Relaxed structures from a DFT study of these cases:
- a 2-atom In cluster on α-cristobalite SiO2(101) with 4.9 F per nm²
- a single In adatom on α-cristobalite SiO2(101) with 4.9 F per nm²
- a 3-atom In cluster on α-cristobalite SiO2(101) with 4.9 F per nm²
- a 4-atom In cluster on α-cristobalite SiO2(101) with 4.9 F per nm²
- a 5-atom In cluster on α-cristobalite SiO2(101) with 4.9 F per nm²
- a 6-atom In cluster on α-cristobalite SiO2(101) with 4.9 F per nm²

They can include metastable forms and reference structures, such as a clean host or a free molecule. Learned potentials proposed many of the starting structures, and made any amorphous part.

A slab (F8H8In6O56Si32), relaxed in r2SCAN+rVV10 with the first 40 atoms held:
110
Lattice="12.8567 0 0 -2.0524 12.6918 0 0 0 26.7" pbc="T T F"
H 7.08 2.814 2
H 3.353 5.987 2
H -0.375 9.16 2
H 8.755 12.333 2
H 1.73 0.184 2.474
H 10.859 3.357 2.474
H 7.132 6.53 2.474
H 3.405 9.703 2.474
O 5.86 1.102 3.332
O 2.133 4.275 3.332
O 11.262 7.448 3.332
O 7.535 10.621 3.332
Si 6.589 2.542 3.355
Si 2.862 5.715 3.355
Si -0.866 8.888 3.355
Si 8.264 12.061 3.355
Si 2.254 0.294 3.843
O 9.267 0.518 3.774
Si 11.383 3.467 3.843
O 5.539 3.691 3.774
Si 7.656 6.64 3.843
O 1.812 6.864 3.774
Si 3.929 9.813 3.843
O 10.941 10.037 3.774
O 0 2.816 3.898
O 9.129 5.989 3.898
O 5.402 9.162 3.898
O 1.675 12.335 3.898
Si 5.232 0.017 4.345
O 2.383 1.84 4.29
Si 1.505 3.19 4.345
O 11.512 5.013 4.29
Si 10.634 6.363 4.345
O 7.785 8.186 4.29
Si 6.907 9.536 4.345
O 4.058 11.359 4.29
O 7.806 2.578 4.414
O 4.078 5.75 4.414
O 0.351 8.923 4.414
O 9.48 12.096 4.414
Si 9.104 1.719 4.845
Si 5.377 4.892 4.845
Si 1.649 8.065 4.846
Si 10.778 11.238 4.845
O 10.408 2.673 4.865
O 6.68 5.847 4.865
O 2.953 9.019 4.865
O -0.774 12.192 4.865
O 5.261 0.642 5.835
O 1.534 3.816 5.835
O 10.672 7.002 5.829
O 6.932 10.16 5.836
O 8.9 1.124 6.328
O 5.176 4.302 6.332
O 1.447 7.47 6.331
O 10.574 10.645 6.33
O 9.366 5.256 7.248
Si 4.707 0.357 7.324
O 0.25 2.085 7.309
Si 0.98 3.526 7.322
Si 10.1 6.697 7.306
O 5.626 8.44 7.307
Si 6.371 9.875 7.322
O 1.912 11.614 7.314
O 3.66 1.512 7.739
O -0.073 4.674 7.739
O 9.047 7.842 7.73
O 5.324 11.027 7.74
Si 9.509 1.266 7.82
Si 5.779 4.45 7.825
Si 2.045 7.614 7.826
Si -1.679 10.783 7.824
O 10.983 0.614 7.885
O 7.251 3.794 7.896
O 3.514 6.953 7.906
O -0.206 10.127 7.89
O 9.65 2.823 8.235
Si 12.489 0.983 8.308
Si 8.769 4.164 8.272
O 5.919 6 8.253
Si 5.024 7.335 8.312
O 2.189 9.166 8.251
Si 1.301 10.505 8.309
O -1.538 12.332 8.259
O 5.919 0.393 8.388
O 2.189 3.566 8.389
O 11.299 6.718 8.385
O 7.585 9.9 8.385
O 8.534 0.472 8.818
Si 3.496 2.72 8.798
O 4.793 3.669 8.828
Si -0.243 5.884 8.795
O 1.051 6.837 8.826
Si 8.891 9.052 8.791
O 10.194 9.993 8.822
Si 5.171 12.236 8.803
F 8.854 4.803 9.711
F 12.526 1.568 9.767
F 5.069 7.916 9.772
F 1.336 11.081 9.771
F 3.294 2.136 10.238
F -0.446 5.303 10.237
F 8.692 8.465 10.23
F 4.967 11.642 10.237
In 6.667 2.611 11.797
In 9.474 2.348 12.257
In 6.832 5.657 12.499
In 9.654 5.386 13.019
In 6.256 3.606 14.53
In 9.092 3.306 15.021

A slab (F8H8In6O56Si32), relaxed in r2SCAN+rVV10 with the first 40 atoms held:
110
Lattice="12.8567 0 0 -2.0524 12.6918 0 0 0 26.7" pbc="T T F"
H 7.08 2.814 2
H 3.353 5.987 2
H -0.375 9.16 2
H 8.755 12.333 2
H 1.73 0.184 2.474
H 10.859 3.357 2.474
H 7.132 6.53 2.474
H 3.405 9.703 2.474
O 5.86 1.102 3.332
O 2.133 4.275 3.332
O 11.262 7.448 3.332
O 7.535 10.621 3.332
Si 6.589 2.542 3.355
Si 2.862 5.715 3.355
Si -0.866 8.888 3.355
Si 8.264 12.061 3.355
Si 2.254 0.294 3.843
O 9.267 0.518 3.774
Si 11.383 3.467 3.843
O 5.539 3.691 3.774
Si 7.656 6.64 3.843
O 1.812 6.864 3.774
Si 3.929 9.813 3.843
O 10.941 10.037 3.774
O 0 2.816 3.898
O 9.129 5.989 3.898
O 5.402 9.162 3.898
O 1.675 12.335 3.898
Si 5.232 0.017 4.345
O 2.383 1.84 4.29
Si 1.505 3.19 4.345
O 11.512 5.013 4.29
Si 10.634 6.363 4.345
O 7.785 8.186 4.29
Si 6.907 9.536 4.345
O 4.058 11.359 4.29
O 7.806 2.578 4.414
O 4.078 5.75 4.414
O 0.351 8.923 4.414
O 9.48 12.096 4.414
Si 9.104 1.719 4.845
Si 5.376 4.892 4.847
Si 1.65 8.066 4.846
Si 10.778 11.238 4.847
O 10.408 2.673 4.866
O 6.68 5.846 4.865
O 2.954 9.019 4.866
O -0.775 12.192 4.865
O 5.259 0.65 5.832
O 1.549 3.814 5.832
O 10.653 6.995 5.832
O 6.937 10.169 5.832
O 8.899 1.126 6.33
O 5.175 4.301 6.334
O 1.451 7.479 6.337
O 10.575 10.649 6.334
Si 4.693 0.384 7.319
O 0.211 2.121 7.309
Si 0.972 3.546 7.313
O 9.338 5.298 7.321
Si 10.086 6.73 7.317
O 5.627 8.467 7.309
Si 6.373 9.902 7.319
O 1.895 11.64 7.309
O 3.653 1.549 7.721
O -0.072 4.722 7.675
O 9.053 7.896 7.728
O 5.33 11.065 7.719
Si 9.497 1.287 7.824
Si 5.768 4.46 7.83
Si 2.05 7.639 7.831
Si -1.684 10.809 7.829
O 10.966 0.626 7.905
O 7.238 3.798 7.916
O 3.521 6.985 7.915
O -0.213 10.152 7.906
O 9.645 2.844 8.23
O 5.919 6.016 8.236
O -1.538 12.366 8.237
Si 12.476 1.006 8.309
Si 8.749 4.176 8.316
Si 5.036 7.356 8.314
O 2.183 9.192 8.251
Si 1.296 10.532 8.314
O 5.902 0.416 8.386
O 2.165 3.58 8.397
O 11.305 6.761 8.375
O 7.579 9.94 8.388
O 8.506 0.522 8.835
Si 3.48 2.741 8.802
O 4.775 3.694 8.837
Si -0.244 5.909 8.752
O 1.057 6.849 8.83
Si 8.886 9.094 8.801
O 10.182 10.045 8.839
Si 5.158 12.262 8.792
F 12.523 1.583 9.772
F 8.809 4.738 9.783
F 5.109 7.94 9.772
F 1.351 11.13 9.768
F 3.284 2.121 10.226
F -0.465 5.251 10.166
F 8.675 8.495 10.232
F 4.955 11.662 10.224
In 2.889 6.26 11.912
In 0.537 8.543 11.995
In 1.029 4.268 12.83
In 11.491 6.587 12.894
In 2.286 7.919 14.209
In 0.396 5.942 15.13

A slab (F8H8In6O56Si32), relaxed in PBEsol with the first 40 atoms held:
110
Lattice="12.8567 0 0 -2.0524 12.6918 0 0 0 26.7" pbc="T T F"
H 7.08 2.814 2
H 3.353 5.987 2
H -0.375 9.16 2
H 8.755 12.333 2
H 1.73 0.184 2.474
H 10.859 3.357 2.474
H 7.132 6.53 2.474
H 3.405 9.703 2.474
O 5.86 1.102 3.332
O 2.133 4.275 3.332
O 11.262 7.448 3.332
O 7.535 10.621 3.332
Si 6.589 2.542 3.355
Si 2.862 5.715 3.355
Si -0.866 8.888 3.355
Si 8.264 12.061 3.355
Si 2.254 0.294 3.843
O 9.267 0.518 3.774
Si 11.383 3.467 3.843
O 5.539 3.691 3.774
Si 7.656 6.64 3.843
O 1.812 6.864 3.774
Si 3.929 9.813 3.843
O 10.941 10.037 3.774
O 0 2.816 3.898
O 9.129 5.989 3.898
O 5.402 9.162 3.898
O 1.675 12.335 3.898
Si 5.232 0.017 4.345
O 2.383 1.84 4.29
Si 1.505 3.19 4.345
O 11.512 5.013 4.29
Si 10.634 6.363 4.345
O 7.785 8.186 4.29
Si 6.907 9.536 4.345
O 4.058 11.359 4.29
O 7.806 2.578 4.414
O 4.078 5.75 4.414
O 0.351 8.923 4.414
O 9.48 12.096 4.414
Si 9.106 1.718 4.858
O 10.414 2.675 4.883
Si 5.379 4.891 4.858
O 6.686 5.848 4.882
Si 1.652 8.064 4.859
O 2.96 9.02 4.882
Si 10.781 11.237 4.86
O -0.768 12.195 4.881
O 5.269 0.651 5.841
O 1.536 3.808 5.847
O 10.663 6.981 5.848
O 6.934 10.156 5.847
O 8.899 1.131 6.354
O 5.171 4.303 6.354
O 1.447 7.483 6.358
O 10.582 10.651 6.358
Si 4.696 0.366 7.329
Si 0.97 3.549 7.343
Si 10.104 6.723 7.347
Si 6.38 9.89 7.346
O 1.895 11.62 7.299
O 0.2 2.122 7.356
O 9.343 5.291 7.363
O 5.632 8.452 7.361
O 3.644 1.528 7.741
O -0.067 4.729 7.735
O 9.062 7.897 7.742
O 5.329 11.056 7.748
O 10.963 0.604 7.947
Si 9.498 1.287 7.857
O 7.242 3.776 7.938
Si 5.773 4.453 7.856
O 3.519 6.959 7.94
Si 2.051 7.639 7.861
Si -1.675 10.812 7.862
O -0.206 10.138 7.954
O 9.661 2.842 8.286
O 5.929 6.005 8.295
O 2.213 9.195 8.288
Si 1.31 10.531 8.346
O -1.521 12.37 8.283
O 5.893 0.405 8.421
Si 12.472 1.003 8.365
O 2.177 3.584 8.423
Si 8.749 4.172 8.365
O 11.31 6.769 8.427
Si 5.028 7.342 8.37
O 7.588 9.948 8.422
Si 3.486 2.724 8.823
Si -0.234 5.916 8.829
Si 8.896 9.089 8.829
Si 5.158 12.252 8.826
O 8.502 0.527 8.878
O 4.788 3.676 8.874
O 1.066 6.868 8.883
O 10.192 10.047 8.884
F 12.514 1.566 9.841
F 8.783 4.728 9.844
F 5.07 7.906 9.844
F 1.395 11.162 9.796
F 3.28 2.125 10.267
F -0.444 5.284 10.26
F 8.676 8.48 10.266
F 4.955 11.658 10.273
In -1.032 9.615 12.528
In 1.363 8.096 12.661
In 0.416 11.981 13.091
In 2.874 10.429 13.241
In 10.297 7.442 13.496
In -0.116 5.879 13.625

A slab (F8H8In6O56Si32), relaxed in rev-vdW-DF2 with the first 40 atoms held:
110
Lattice="12.8567 0 0 -2.0524 12.6918 0 0 0 26.7" pbc="T T F"
H 7.08 2.814 2
H 3.353 5.987 2
H -0.375 9.16 2
H 8.755 12.333 2
H 1.73 0.184 2.474
H 10.859 3.357 2.474
H 7.132 6.53 2.474
H 3.405 9.703 2.474
O 5.86 1.102 3.332
O 2.133 4.275 3.332
O 11.262 7.448 3.332
O 7.535 10.621 3.332
Si 6.589 2.542 3.355
Si 2.862 5.715 3.355
Si -0.866 8.888 3.355
Si 8.264 12.061 3.355
Si 2.254 0.294 3.843
O 9.267 0.518 3.774
Si 11.383 3.467 3.843
O 5.539 3.691 3.774
Si 7.656 6.64 3.843
O 1.812 6.864 3.774
Si 3.929 9.813 3.843
O 10.941 10.037 3.774
O 0 2.816 3.898
O 9.129 5.989 3.898
O 5.402 9.162 3.898
O 1.675 12.335 3.898
Si 5.232 0.017 4.345
O 2.383 1.84 4.29
Si 1.505 3.19 4.345
O 11.512 5.013 4.29
Si 10.634 6.363 4.345
O 7.785 8.186 4.29
Si 6.907 9.536 4.345
O 4.058 11.359 4.29
O 7.806 2.578 4.414
O 4.078 5.75 4.414
O 0.351 8.923 4.414
O 9.48 12.096 4.414
Si 9.105 1.715 4.864
O 10.415 2.674 4.893
Si 5.377 4.888 4.865
O 6.688 5.847 4.892
Si 1.65 8.061 4.866
O 2.962 9.02 4.892
Si 10.78 11.233 4.867
O -0.767 12.194 4.891
O 5.267 0.665 5.84
O 1.538 3.818 5.847
O 10.662 6.994 5.847
O 6.933 10.168 5.846
O 8.89 1.113 6.357
O 5.161 4.287 6.358
O 1.437 7.463 6.36
O 10.569 10.635 6.361
Si 4.673 0.366 7.32
O 0.193 2.105 7.33
Si 0.947 3.546 7.334
O 9.331 5.276 7.332
Si 10.08 6.721 7.337
O 5.619 8.439 7.334
Si 6.356 9.889 7.337
O 1.884 11.606 7.264
O 3.606 1.52 7.734
O -0.107 4.72 7.716
O 9.02 7.887 7.731
O 5.29 11.048 7.737
Si 9.493 1.266 7.862
O 7.237 3.748 7.944
Si 5.766 4.432 7.863
O 3.514 6.927 7.945
Si 2.044 7.614 7.865
Si -1.681 10.788 7.868
O 10.96 0.576 7.954
O -0.21 10.106 7.951
O 9.666 2.827 8.284
O 5.935 5.99 8.295
O 2.219 9.177 8.282
Si 1.312 10.516 8.323
O -1.515 12.35 8.286
O 5.861 0.403 8.429
Si 12.475 0.988 8.355
O 2.144 3.585 8.433
Si 8.75 4.159 8.352
O 11.277 6.768 8.434
Si 5.027 7.329 8.358
O 7.556 9.949 8.429
Si 3.455 2.716 8.826
Si -0.266 5.902 8.823
Si 8.864 9.077 8.828
Si 5.129 12.244 8.826
O 8.484 0.51 8.88
O 4.768 3.66 8.879
O 1.047 6.844 8.884
O 10.173 10.024 8.886
F 12.525 1.575 9.828
F 8.796 4.742 9.827
F 5.077 7.919 9.83
F 1.412 11.182 9.764
F -0.481 5.241 10.247
F 3.248 2.102 10.27
F 8.637 8.451 10.263
F 4.927 11.632 10.272
In -0.947 9.529 12.232
In 1.512 8.037 12.405
In 0.427 11.986 12.9
In 2.987 10.447 13.057
In 10.386 7.302 13.255
In 0.069 5.765 13.481

A slab (F8H8In6O56Si32), relaxed in PBEsol with the first 40 atoms held:
110
Lattice="12.8567 0 0 -2.0524 12.6918 0 0 0 26.7" pbc="T T F"
H 7.08 2.814 2
H 3.353 5.987 2
H -0.375 9.16 2
H 8.755 12.333 2
H 1.73 0.184 2.474
H 10.859 3.357 2.474
H 7.132 6.53 2.474
H 3.405 9.703 2.474
O 5.86 1.102 3.332
O 2.133 4.275 3.332
O 11.262 7.448 3.332
O 7.535 10.621 3.332
Si 6.589 2.542 3.355
Si 2.862 5.715 3.355
Si -0.866 8.888 3.355
Si 8.264 12.061 3.355
Si 2.254 0.294 3.843
O 9.267 0.518 3.774
Si 11.383 3.467 3.843
O 5.539 3.691 3.774
Si 7.656 6.64 3.843
O 1.812 6.864 3.774
Si 3.929 9.813 3.843
O 10.941 10.037 3.774
O 0 2.816 3.898
O 9.129 5.989 3.898
O 5.402 9.162 3.898
O 1.675 12.335 3.898
Si 5.232 0.017 4.345
O 2.383 1.84 4.29
Si 1.505 3.19 4.345
O 11.512 5.013 4.29
Si 10.634 6.363 4.345
O 7.785 8.186 4.29
Si 6.907 9.536 4.345
O 4.058 11.359 4.29
O 7.806 2.578 4.414
O 4.078 5.75 4.414
O 0.351 8.923 4.414
O 9.48 12.096 4.414
Si 9.107 1.718 4.858
O 10.414 2.675 4.882
Si 5.379 4.891 4.859
O 6.686 5.848 4.882
Si 1.652 8.064 4.858
O 2.959 9.021 4.882
Si 10.781 11.237 4.858
O -0.768 12.194 4.882
O 5.263 0.637 5.847
O 1.534 3.812 5.847
O 10.667 6.99 5.844
O 6.934 10.156 5.847
O 8.9 1.132 6.354
O 5.179 4.304 6.356
O 1.448 7.476 6.354
O 10.576 10.65 6.354
Si 4.717 0.372 7.35
Si 0.99 3.541 7.348
O 9.368 5.271 7.328
Si 10.112 6.712 7.34
Si 6.382 9.889 7.347
O 0.25 2.1 7.363
O 5.63 8.453 7.36
O 1.915 11.627 7.367
O 3.666 1.536 7.756
O -0.065 4.699 7.759
O 9.056 7.868 7.752
O 5.332 11.051 7.756
O 10.988 0.605 7.916
Si 9.516 1.276 7.852
O 7.257 3.779 7.933
Si 5.788 4.457 7.856
O 3.524 6.946 7.933
Si 2.056 7.626 7.854
O -0.198 10.12 7.922
Si -1.669 10.795 7.853
O 9.673 2.831 8.287
Si 8.769 4.166 8.346
O 5.945 6.01 8.289
O 2.217 9.178 8.29
O -1.511 12.346 8.297
O 5.931 0.428 8.419
Si 12.492 0.988 8.363
O 2.203 3.6 8.42
O 11.319 6.757 8.419
Si 5.03 7.339 8.364
O 7.598 9.936 8.416
Si 1.307 10.51 8.364
Si 3.505 2.735 8.834
Si -0.23 5.902 8.833
Si 8.901 9.072 8.829
Si 5.179 12.251 8.838
O 8.543 0.496 8.877
O 4.808 3.686 8.883
O 1.07 6.857 8.878
O 10.209 10.016 8.875
F 12.514 1.552 9.839
F 8.822 4.759 9.814
F 5.063 7.899 9.842
F 1.33 11.067 9.841
F 3.29 2.143 10.278
F -0.441 5.316 10.281
F 8.689 8.482 10.274
F 4.961 11.656 10.279
In 6.641 2.626 12.159
In 9.448 2.344 12.616
In 6.827 5.694 12.894
In 9.645 5.403 13.393
In 6.25 3.612 14.88
In 9.077 3.304 15.361

A slab (F8H8In6O56Si32), relaxed in rev-vdW-DF2 with the first 40 atoms held:
110
Lattice="12.8567 0 0 -2.0524 12.6918 0 0 0 26.7" pbc="T T F"
H 7.08 2.814 2
H 3.353 5.987 2
H -0.375 9.16 2
H 8.755 12.333 2
H 1.73 0.184 2.474
H 10.859 3.357 2.474
H 7.132 6.53 2.474
H 3.405 9.703 2.474
O 5.86 1.102 3.332
O 2.133 4.275 3.332
O 11.262 7.448 3.332
O 7.535 10.621 3.332
Si 6.589 2.542 3.355
Si 2.862 5.715 3.355
Si -0.866 8.888 3.355
Si 8.264 12.061 3.355
Si 2.254 0.294 3.843
O 9.267 0.518 3.774
Si 11.383 3.467 3.843
O 5.539 3.691 3.774
Si 7.656 6.64 3.843
O 1.812 6.864 3.774
Si 3.929 9.813 3.843
O 10.941 10.037 3.774
O 0 2.816 3.898
O 9.129 5.989 3.898
O 5.402 9.162 3.898
O 1.675 12.335 3.898
Si 5.232 0.017 4.345
O 2.383 1.84 4.29
Si 1.505 3.19 4.345
O 11.512 5.013 4.29
Si 10.634 6.363 4.345
O 7.785 8.186 4.29
Si 6.907 9.536 4.345
O 4.058 11.359 4.29
O 7.806 2.578 4.414
O 4.078 5.75 4.414
O 0.351 8.923 4.414
O 9.48 12.096 4.414
Si 9.105 1.714 4.864
O 10.415 2.675 4.892
Si 5.377 4.888 4.865
O 6.688 5.847 4.892
Si 1.65 8.06 4.865
O 2.961 9.02 4.892
Si 10.78 11.234 4.864
O -0.767 12.194 4.892
O 5.261 0.651 5.845
O 1.537 3.827 5.845
O 10.667 7.002 5.843
O 6.934 10.17 5.845
O 8.893 1.11 6.355
O 5.164 4.288 6.359
O 1.437 7.455 6.357
O 10.567 10.63 6.356
Si 4.699 0.371 7.343
O 0.241 2.09 7.33
Si 0.972 3.542 7.339
O 9.362 5.261 7.31
Si 10.095 6.715 7.334
O 5.635 8.434 7.334
Si 6.365 9.888 7.339
O 1.907 11.614 7.338
O 3.634 1.528 7.75
O -0.097 4.694 7.748
O 9.029 7.867 7.747
O 5.294 11.036 7.747
O 10.993 0.574 7.915
Si 9.517 1.249 7.854
O 7.256 3.748 7.921
Si 5.784 4.432 7.858
O 3.527 6.915 7.926
Si 2.057 7.602 7.857
O -0.196 10.088 7.92
Si -1.667 10.774 7.854
Si 12.502 0.975 8.344
O 9.684 2.813 8.275
Si 8.772 4.146 8.326
O 5.956 5.99 8.29
Si 5.038 7.322 8.349
O 2.229 9.161 8.282
Si 1.314 10.494 8.348
O -1.493 12.332 8.282
O 5.909 0.425 8.425
O 2.178 3.6 8.424
O 11.298 6.762 8.425
O 7.577 9.945 8.419
Si 3.479 2.726 8.838
Si -0.251 5.895 8.832
Si 8.879 9.073 8.831
Si 5.155 12.238 8.838
O 8.538 0.464 8.872
O 4.795 3.668 8.887
O 1.063 6.838 8.884
O 10.198 10.008 8.881
F 12.537 1.558 9.819
F 8.824 4.754 9.795
F 5.068 7.904 9.824
F 1.342 11.069 9.825
F 3.258 2.122 10.281
F -0.473 5.292 10.278
F 8.663 8.472 10.276
F 4.935 11.62 10.276
In 6.777 2.518 11.973
In 9.657 2.256 12.381
In 6.993 6.007 12.667
In 9.883 5.718 13.126
In 6.48 3.817 14.552
In 9.353 3.521 14.992
